Relaxed structures: amorphous Si78Ca22 oxynitride with 25% N

A learned potential made each cell by melting and quenching, and DFT then relaxed it at 0 K.

A cell of the glass, with its volume free (Ca9N16O47Si31), relaxed in r2SCAN+rVV10:
103
Lattice="10.9309 0 0 0 10.9309 0 0 0 10.9309" pbc="T T T"
Si 6.598 0.102 0.102
Ca 9.915 0.544 0.452
Si 4.299 2.105 0.554
Ca 9.294 4.954 0.696
Si 1.309 6.208 0.916
O 7.599 6.995 0.902
N 2.085 7.806 1.025
Si 4.094 5.041 1.225
N 4.587 3.475 1.414
O 3.834 0.857 1.526
Si 2.388 0.125 1.561
O 7.083 0.273 1.705
O 10.047 2.661 1.723
N 2.476 5.308 1.829
O 5.246 6.029 1.8
O 10.84 6.459 1.911
O 1.12 1.007 2.014
Si 6.83 6.27 2.092
Ca 6.659 2.887 2.364
O 7.726 4.935 2.425
O 9.905 10.31 2.382
Si 2.601 8.243 2.629
O 2.623 9.878 2.672
Si 0.166 2.099 2.802
O 5.788 9.286 2.834
Si 2.098 4.509 3.249
Si 6.657 10.61 3.167
O 1.371 3.068 3.383
Si 0.208 6.752 3.48
O 6.705 7.035 3.592
O 1.278 7.965 3.611
O 5.695 0.848 3.762
N 3.833 7.684 3.759
Si 9.625 10.674 3.887
O 0.879 5.38 3.959
Si 5.534 8.152 3.994
N 10.272 1.371 4.188
O 6.09 3.846 4.283
N 3.426 4.787 4.26
N 7.949 10.402 4.311
O 9.93 7.081 4.508
Ca 7.916 5.188 4.739
O 3.866 2.314 4.755
Si 4.617 3.742 4.892
Si 3.513 6.398 4.929
Si 4.791 1.043 5.149
O 10.428 9.67 5.056
O 9.886 4.009 5.222
Ca 1.958 9.76 5.306
Si 9.88 2.429 5.505
N 5.897 8.979 5.492
O 5.007 6.465 5.646
Si 9.909 8.233 5.699
Si 7.445 9.654 5.831
N 3.901 10.783 5.816
O 2.268 6.368 5.918
O 8.408 2.172 6.107
Ca 1.165 4.41 6.059
O 8.363 8.322 6.081
O 5.886 1.589 6.216
O 4.719 4.103 6.501
Si 4.581 9.428 6.546
O 0.099 2.238 6.705
O 3.247 8.553 6.694
O 7.097 5.386 6.942
Si 5.507 5.484 6.868
Si 7.264 1.433 6.974
O 10.774 7.818 7.002
N 7.702 10.726 7.185
O 0.282 5.22 7.905
Ca 2.279 7.11 7.973
O 5.36 9.228 8.061
Ca 8.864 4.699 8.216
O 4.713 5.998 8.22
Si 0.155 1.718 8.286
O 1.618 0.997 8.411
O 7.192 2.236 8.374
O 9.192 9.066 8.6
O 2.583 4.496 8.669
Si 10.29 7.856 8.673
Si 8.683 10.617 8.676
N 9.882 0.798 8.835
O 3.913 0.117 9.051
O 0.283 3.056 9.243
Si 0.973 4.552 9.214
Si 4.095 4.829 9.206
O 9.251 6.689 9.164
O 5.173 3.652 9.256
Si 4.549 9.618 9.408
N 0.754 8.226 9.486
Si 2.563 0.729 9.675
Si 6.537 2.873 9.725
O 3.378 8.531 9.705
Ca 7.53 8.096 9.981
N 7.928 10.579 10.192
O 7.698 3.852 10.276
O 3.015 2.109 10.424
Si 1.911 8.782 10.514
N 0.674 5.334 10.623
O 3.909 5.564 10.611
O 5.506 9.776 10.73
N 5.863 1.651 10.776
N 1.969 10.512 10.891

A cell of the glass, with its volume free (Ca9N16O47Si31), relaxed in r2SCAN+rVV10:
103
Lattice="10.9791 0 0 0 10.9791 0 0 0 10.9791" pbc="T T T"
Si 2.659 1.712 0.11
O 2.797 5.94 0.081
Si 3.635 9.767 0.132
Si 10.846 2.515 0.199
O 2.579 8.569 0.186
O 7.06 6.806 0.266
Ca 7.36 2.178 0.86
O 7.189 9.507 0.939
N 1.396 2.464 0.992
O 8.639 4.824 0.98
N 0.468 6.872 0.973
Si 10.271 8.124 1.129
O 3.846 1.721 1.233
O 9.658 2.086 1.178
Si 7.922 6.186 1.53
Si 3.415 5.775 1.586
O 4.324 10.142 1.572
O 4.767 6.612 1.675
O 9.002 7.35 1.857
O 3.294 4.21 2.056
Si 3.837 0.517 2.323
O 10.938 9.072 2.313
Si 1.911 3.348 2.395
Si 0.873 6.184 2.479
O 6.759 0.263 2.611
O 0.702 4.524 2.644
Si 7.213 9.65 2.552
O 2.338 0.082 2.713
O 2.441 6.509 2.668
N 6.906 5.73 2.833
Si 5.706 6.994 2.965
N 7.066 2.76 3.233
N 6.311 8.491 3.279
O 8.679 9.908 3.252
Ca 9.52 2.605 3.381
Si 10.261 9.873 3.516
O 10.881 0.42 3.555
O 4.638 1.203 3.567
Si 6.3 1.349 3.695
N 1.909 2.477 3.849
O 0.157 6.724 3.822
Si 1.49 0.822 3.898
Si 7.008 4.333 3.903
O 4.767 6.711 4.302
O 5.522 4.277 4.755
O 8.359 4.547 4.765
N 10.529 9.101 5.066
O 6.354 0.809 5.23
Si 0.351 7.574 5.2
N 1.992 0.004 5.305
O 10.502 2.4 5.339
Ca 0.861 4.172 5.344
Si 4.524 5.478 5.307
Ca 3.935 2.485 5.433
O 3.025 4.965 5.512
O 1.9 8.001 5.569
Ca 5.96 8.352 5.628
O 8.215 8.193 5.909
O 4.151 9.358 5.935
Si 2.604 9.455 5.933
N 8.876 0.234 6.101
Si 9.23 9.445 6.122
O 10.941 6.454 6.323
Ca 8.649 5.924 6.53
Si 7.237 0.53 6.577
Si 9.964 1.537 6.571
O 5.258 6.045 6.689
Si 1.804 0.498 6.943
O 6.81 9.988 7.166
O 0.235 0.749 7.316
N 2.962 1.581 7.389
O 7.08 4.319 7.477
O 2.026 9.895 7.483
Ca 1.938 6.107 7.632
N 6.905 1.666 7.697
N 9.5 2.732 7.769
N 4.279 3.82 7.836
O 9.374 9.285 7.817
N 1.281 3.764 7.95
Si 5.549 4.864 7.877
Si 2.823 3.055 8.236
Si 7.806 2.945 8.261
Si 7.78 9.237 8.3
O 7.212 7.751 8.571
Si 10.917 3.074 8.77
Ca 4.987 1.333 8.871
O 5.797 5.734 9.239
Ca 0.338 9.671 9.197
O 1.292 7.377 9.285
O 8.592 5.801 9.42
O 7.59 10.131 9.583
Si 7.135 6.535 9.665
O 0.27 1.68 9.763
O 3.124 2.604 9.835
N 7.734 3.302 9.896
N 10.48 3.937 10.217
O 4.984 9.509 10.195
Si 8.871 4.437 10.357
O 2.732 0.105 10.578
Si 6.423 10.232 10.708
O 6.037 0.793 10.788
Si 1.736 7.178 10.805
O 10.076 8.927 10.774

A cell of the glass, with its volume free (Ca8N14O45Si29), relaxed in r2SCAN+rVV10:
96
Lattice="10.9254 0 0 0 10.9254 0 0 0 10.9254" pbc="T T T"
Si 9.256 0.501 0.101
N 10.241 8.169 0.216
O 1.759 9.022 0.192
Si 3.112 9.613 0.818
O 10.306 5.387 0.939
N 8.282 10.353 1.048
Ca 1.096 1.709 1.142
O 9.648 1.8 1.118
O 3.434 4.994 1.142
O 3.966 2.392 1.288
Si 9.287 8.976 1.376
O 2.81 0.096 1.724
O 5.956 4.139 1.738
O 3.944 8.637 1.739
O 5.46 0.106 1.76
Si 4.341 3.912 1.857
O 8.336 7.859 2.003
Si 4.161 0.986 2.082
Si 7.047 10.84 2.228
Si 10.019 4.854 2.416
O 7.419 1.5 2.512
Si 8.878 2.154 2.546
N 8.641 3.841 2.513
Ca 2.905 6.835 2.455
O 10.255 9.541 2.606
O 0.414 4.01 2.881
Si 7.056 4.447 2.883
O 7.221 6.031 3.139
O 9.834 6.134 3.378
Si 8.473 7.039 3.365
O 1.679 8.478 3.421
O 4.015 3.838 3.462
N 6.945 9.938 3.609
O 4.051 1.258 3.682
O 9.82 1.556 3.714
Si 0.521 9.467 3.666
Ca 4.638 9.301 3.981
O 2.012 5.613 4.234
O 6.523 3.859 4.3
Si 1.15 4.249 4.339
Si 3.653 2.64 4.5
O 3.954 7.255 4.568
N 1.947 2.797 4.736
N 8.609 7.985 4.768
Si 7.877 9.593 4.909
N 0.475 10.508 4.914
Si 10.186 0.738 5.107
Si 2.925 6.4 5.446
O 0.086 4.566 5.52
O 8.847 10.789 5.547
O 8.597 3.771 5.703
Si 7.112 4.414 5.702
O 6.992 6.044 5.773
N 4.218 2.498 6.108
N 4.679 10.514 6.1
O 3.608 5.128 6.211
Si 7.757 7.411 6.151
N 10.677 1.976 6.26
Si 1.473 2.199 6.322
Si 10.021 3.6 6.431
O 1.927 7.194 6.438
N 7.049 8.988 6.373
O 2.262 0.796 6.638
Si 3.941 0.927 6.77
Ca 1.708 9.439 6.844
O 6.334 3.882 6.955
Si 5.955 10.089 7.112
Si 3.663 3.814 7.176
O 2.041 3.326 7.406
O 8.675 6.974 7.438
O 6.924 0.481 7.662
Ca 0.151 6.466 7.694
O 10.099 4.229 7.875
Ca 8.907 9.772 8.227
O 4.11 0.962 8.402
Si 6.03 4.202 8.525
O 5.338 9.56 8.534
N 0.237 9.08 8.574
N 4.367 4.098 8.666
O 6.749 5.642 8.898
Si 7.926 6.772 8.988
Si 7.182 1.355 9.088
O 6.98 2.99 9.176
O 7.691 8.259 9.411
Si 4.837 10.832 9.416
N 8.76 1.035 9.547
O 9.136 6.004 9.788
Ca 9.787 3.442 9.895
O 0.813 6.203 9.858
Ca 2.397 4.478 10.04
O 6.061 0.717 10.096
Si 0.379 9.228 10.217
O 0.891 3.026 10.535
O 3.815 10.307 10.483
Si 10.409 6.531 10.694
O 10.757 10.719 10.913

A cell of the glass, with its volume free (Ca8N16O46Si31), relaxed in r2SCAN+rVV10:
101
Lattice="10.9614 0 0 0 10.9614 0 0 0 10.9614" pbc="T T T"
N 8.532 1.687 0.202
O 10.623 10.255 0.222
N 3.962 0.745 0.274
O 7.442 6.907 0.279
Si 5.209 10.597 0.293
N 7.147 4.221 0.355
O 5.203 5.609 0.707
N 10.892 7.67 0.731
N 2.778 2.831 0.856
N 8.306 9.869 0.916
Si 1.656 4.157 0.995
Si 7.511 2.697 1.068
Si 6.855 5.712 1.189
Si 9.885 9.106 1.24
O 0.194 3.493 1.404
N 1.707 0.208 1.543
Si 3.064 1.309 1.612
O 6.175 1.929 1.646
Ca 4.07 7.394 1.571
O 5.826 10.28 1.727
N 1.952 5.642 1.792
Ca 10.225 1.282 1.989
Si 0.951 7.009 1.96
O 2.097 8.339 2.166
Si 7.231 9.422 2.21
O 6.252 8.094 2.443
O 8.262 3.211 2.495
O 8.845 8.211 2.513
Si 1.523 9.834 2.644
O 7.015 5.797 2.788
N 10.79 9.646 2.775
N 3.951 1.33 3.134
Si 5.495 2.022 3.139
Ca 10.288 4.505 3.369
O 5.737 3.653 3.456
N 0.131 6.911 3.461
Si 10.089 8.272 3.631
O 7.542 10.206 3.611
Si 6.204 6.988 3.688
O 4.575 6.836 3.817
Si 7.314 3.283 3.87
O 2.48 10.201 3.934
O 10.088 2.211 4.08
O 1.631 1.737 4.156
N 6.768 1.71 4.335
Si 2.933 0.769 4.428
Ca 2.17 6.188 4.615
O 8.148 4.332 4.762
Si 7.213 0.151 4.914
Si 0.247 1.576 4.994
N 6.863 7.506 5.107
N 9.564 8.653 5.198
O 0.521 4.65 5.412
O 0.188 10.951 5.378
Ca 4.818 8.662 5.727
O 8.599 0.212 5.807
O 5.995 10.579 5.814
O 3.332 0.823 5.956
Si 8.255 7.794 5.952
Si 9.862 10.144 5.958
Si 8.274 4.843 6.31
O 2.793 7.548 6.326
O 8.897 6.32 6.377
O 0.414 2.232 6.503
Si 10.954 3.821 6.662
O 9.332 3.808 6.953
O 6.791 4.706 6.958
O 4.986 6.721 7.258
O 8.029 8.755 7.287
Ca 5 0.878 7.457
O 10.32 9.884 7.523
Si 3.378 6.883 7.646
Ca 1.747 0.634 7.879
O 2.774 5.405 7.972
Si 6.092 5.779 7.965
O 0.518 4.189 8.144
O 3.895 10.077 8.154
Si 9.071 9.302 8.451
O 7.25 6.605 8.666
O 3.3 1.969 8.816
Si 1.475 5.237 8.922
O 5.31 5.006 9.118
O 3.332 7.68 9.059
O 0.901 6.728 9.171
O 8.59 10.656 9.192
Si 3.434 9.251 9.435
N 9.36 8.041 9.512
Si 8.333 6.674 9.864
O 1.984 9.855 9.928
O 0.814 1.271 9.986
Ca 10.237 3.28 10.134
N 9.59 5.584 10.131
O 6.392 0.104 10.246
Si 10.581 6.986 10.16
O 1.598 4.471 10.319
Si 3.625 2.185 10.366
O 5.049 2.952 10.4
Si 5.604 4.405 10.573
Si 8.016 0.126 10.658
O 4.477 9.186 10.724
Si 1.093 10.909 10.841

A cell of the glass, with its volume free (Ca9N16O47Si31), relaxed in r2SCAN+rVV10:
103
Lattice="11.1063 0 0 0 11.1063 0 0 0 11.1063" pbc="T T T"
Si 6.932 6.399 0.236
Si 4.097 6.745 0.21
N 9.538 9.459 0.218
N 4.012 5.08 0.394
O 2.92 0.742 0.513
O 0.582 2.352 0.48
O 1.883 9.509 0.581
O 7.606 1.095 0.66
Si 9.448 7.875 0.67
O 6.679 4.848 0.804
O 1.109 4.823 0.97
N 8.149 7.022 1.207
Ca 8.255 3.215 1.285
Si 5.167 4.363 1.345
O 5.085 2.755 1.353
Si 2.439 10.7 1.595
O 3.729 7.392 1.698
O 10.561 7.52 1.843
Ca 9.233 11.037 1.898
Si 0.484 1.998 2.066
Ca 5.718 0.785 2.215
N 1.127 0.418 2.364
O 10.009 2.083 2.423
Si 1.096 4.699 2.625
N 3.794 10.445 2.56
O 1.447 3.078 2.855
O 5.215 4.909 2.907
O 1.653 8.208 3.037
Si 2.974 7.238 3.078
O 7.521 10.62 3.146
O 10.708 4.815 3.194
Si 0.074 8.148 3.182
Ca 8.879 6.091 3.335
O 10.7 9.68 3.417
O 7.656 3.935 3.522
N 2.312 5.676 3.514
Si 0.651 10.888 3.848
Si 4.331 9.72 3.906
Si 6.293 4.629 4.072
N 3.975 8.104 4.264
O 10.551 7.31 4.444
O 10.755 0.81 4.581
Ca 9.773 3.186 4.626
O 6.749 6.116 4.626
Si 7.404 10.14 4.682
O 7.482 8.476 4.838
O 1.875 10.435 4.798
N 5.575 10.437 4.854
O 4.174 1.634 5.217
Si 2.405 5.323 5.221
O 5.49 3.998 5.305
O 2.845 3.816 5.558
O 9.256 5.166 5.648
Si 6.858 7.288 5.722
O 0.922 5.554 5.827
N 8.441 10.802 5.802
Si 5.334 0.67 5.913
Si 4.274 3.124 5.888
Si 0.202 7.011 5.904
O 1.275 8.18 5.928
Si 10.002 0.211 5.967
Si 3.945 7.836 5.978
O 3.408 6.307 6.05
O 6.546 1.649 6.201
Si 1.565 9.789 6.319
O 5.512 7.748 6.542
O 11.03 10.159 6.498
O 10.094 1.635 6.801
N 3.247 9.138 6.79
Si 9.126 5.89 7.041
O 7.736 6.823 7.033
N 10.405 7.039 7.334
O 1.982 11.086 7.432
N 4.809 0.276 7.526
O 4.469 3.037 7.508
Ca 8.071 1.236 7.711
Si 3.451 10.418 7.847
O 9.234 4.903 8.319
Si 5.065 1.8 8.394
Ca 0.466 1.626 8.537
O 9.319 8.987 8.726
Si 10.563 7.931 8.788
Ca 6.657 8.094 8.913
O 0.875 8.616 9.24
N 6.47 1.886 9.281
O 9.878 0.453 9.432
O 3.797 1.604 9.499
N 3.305 10.028 9.529
O 1.066 3.679 9.593
O 7.514 10.49 9.671
Si 9.201 5.419 9.867
O 7.707 6.092 9.876
Si 9.174 10.194 9.867
O 10.111 6.915 10.101
Si 2.214 8.845 10.218
O 2.908 7.402 10.348
Si 3.88 0.251 10.421
Si 6.785 0.713 10.421
N 5.618 7.297 10.818
N 9.721 4.286 10.936
O 5.373 0.034 11.019
Ca 2.953 3.2 10.998
Si 0.239 3.896 10.956

A cell of the glass, with its volume free (Ca8N14O45Si29), relaxed in r2SCAN+rVV10:
96
Lattice="10.7644 0 0 0 10.7644 0 0 0 10.7644" pbc="T T T"
O 3.44 1.519 0.168
O 6.486 2.08 0.479
Si 2.388 0.361 0.558
Si 6.743 3.692 0.616
O 8.324 3.968 0.602
O 2.005 5.163 0.682
N 8.408 0.004 0.752
O 3.515 7.432 0.919
O 1.036 0.852 1.219
O 3.185 9.834 1.293
O 7.915 6.974 1.369
Si 6.326 7.476 1.369
Ca 5.14 0.435 1.47
Ca 1.186 3.136 1.551
Si 2.815 6.144 1.626
N 6.248 9.116 1.635
O 6.051 4.092 1.987
Si 7.687 9.925 2
O 10.279 6.817 2.394
O 3.725 5.073 2.514
Si 8.797 7.369 2.658
O 2 7.019 2.799
O 8.826 8.994 2.769
N 5.722 6.739 2.871
Si 5.267 5.093 2.985
O 7.139 0.345 3.061
O 4.166 0.962 3.302
O 0.936 4.787 3.387
Si 0.646 6.395 3.449
Ca 3.405 9.02 3.457
O 1.531 2.508 3.935
O 8.186 6.691 4.012
Si 6.602 6.573 4.366
O 9.176 1.066 4.542
Si 7.555 0.799 4.557
N 5.962 4.908 4.589
N 1.832 10.375 4.561
Si 1.448 3.976 4.745
Si 4.713 1.07 4.791
Si 1.966 1.218 4.893
O 0.137 6.734 4.939
N 6.279 1.931 5.019
O 2.377 7.989 5.244
O 4.871 10.181 5.19
N 2.852 4.416 5.533
O 7.386 10.261 5.555
N 3.415 1.681 5.733
Si 6.25 3.561 5.692
N 6.211 7.643 5.658
Si 1.449 9.239 5.748
O 0.239 4.279 5.819
Si 10.109 0.698 5.851
Si 6.065 9.385 5.931
O 0.783 1.468 6.048
N 10.461 9.782 6.249
Si 0.01 5.831 6.329
Si 3.443 3.22 6.545
Ca 3.468 6.475 6.526
O 7.535 3.912 6.614
O 9.205 5.854 6.725
O 5.057 3.492 6.832
O 9.215 1.501 6.957
O 8.408 8.138 7.221
Si 6.884 7.626 7.329
O 1.933 9.099 7.398
N 1.096 6.4 7.51
Si 8.121 5.064 7.606
N 5.948 9.048 7.63
Si 9.545 9.183 7.6
Ca 2.13 0.696 8.031
O 2.841 3.026 8.056
O 4.342 0.408 8.172
N 6.842 6.144 8.161
Si 1.243 7.876 8.316
Si 9.44 1.092 8.491
O 8.814 10.32 8.525
O 4.178 5.782 8.735
O 10.542 8.505 8.735
Si 5.258 10.045 8.826
O 8.923 4.512 8.867
O 0.169 0.925 8.993
Ca 4.77 2.353 9.193
Ca 1.833 4.838 9.257
Si 5.623 5.812 9.413
N 8.51 2.008 9.56
O 6.316 0.206 9.703
O 2.12 7.666 9.669
O 4.48 9.058 9.847
O 5.983 4.274 10.031
Si 9.256 3.5 10.084
O 2.049 10.058 10.078
O 0.039 3.547 10.407
Si 7.544 0.962 10.506
Si 3.096 8.692 10.626
O 5.849 6.73 10.741
Ca 10.473 10.18 10.697
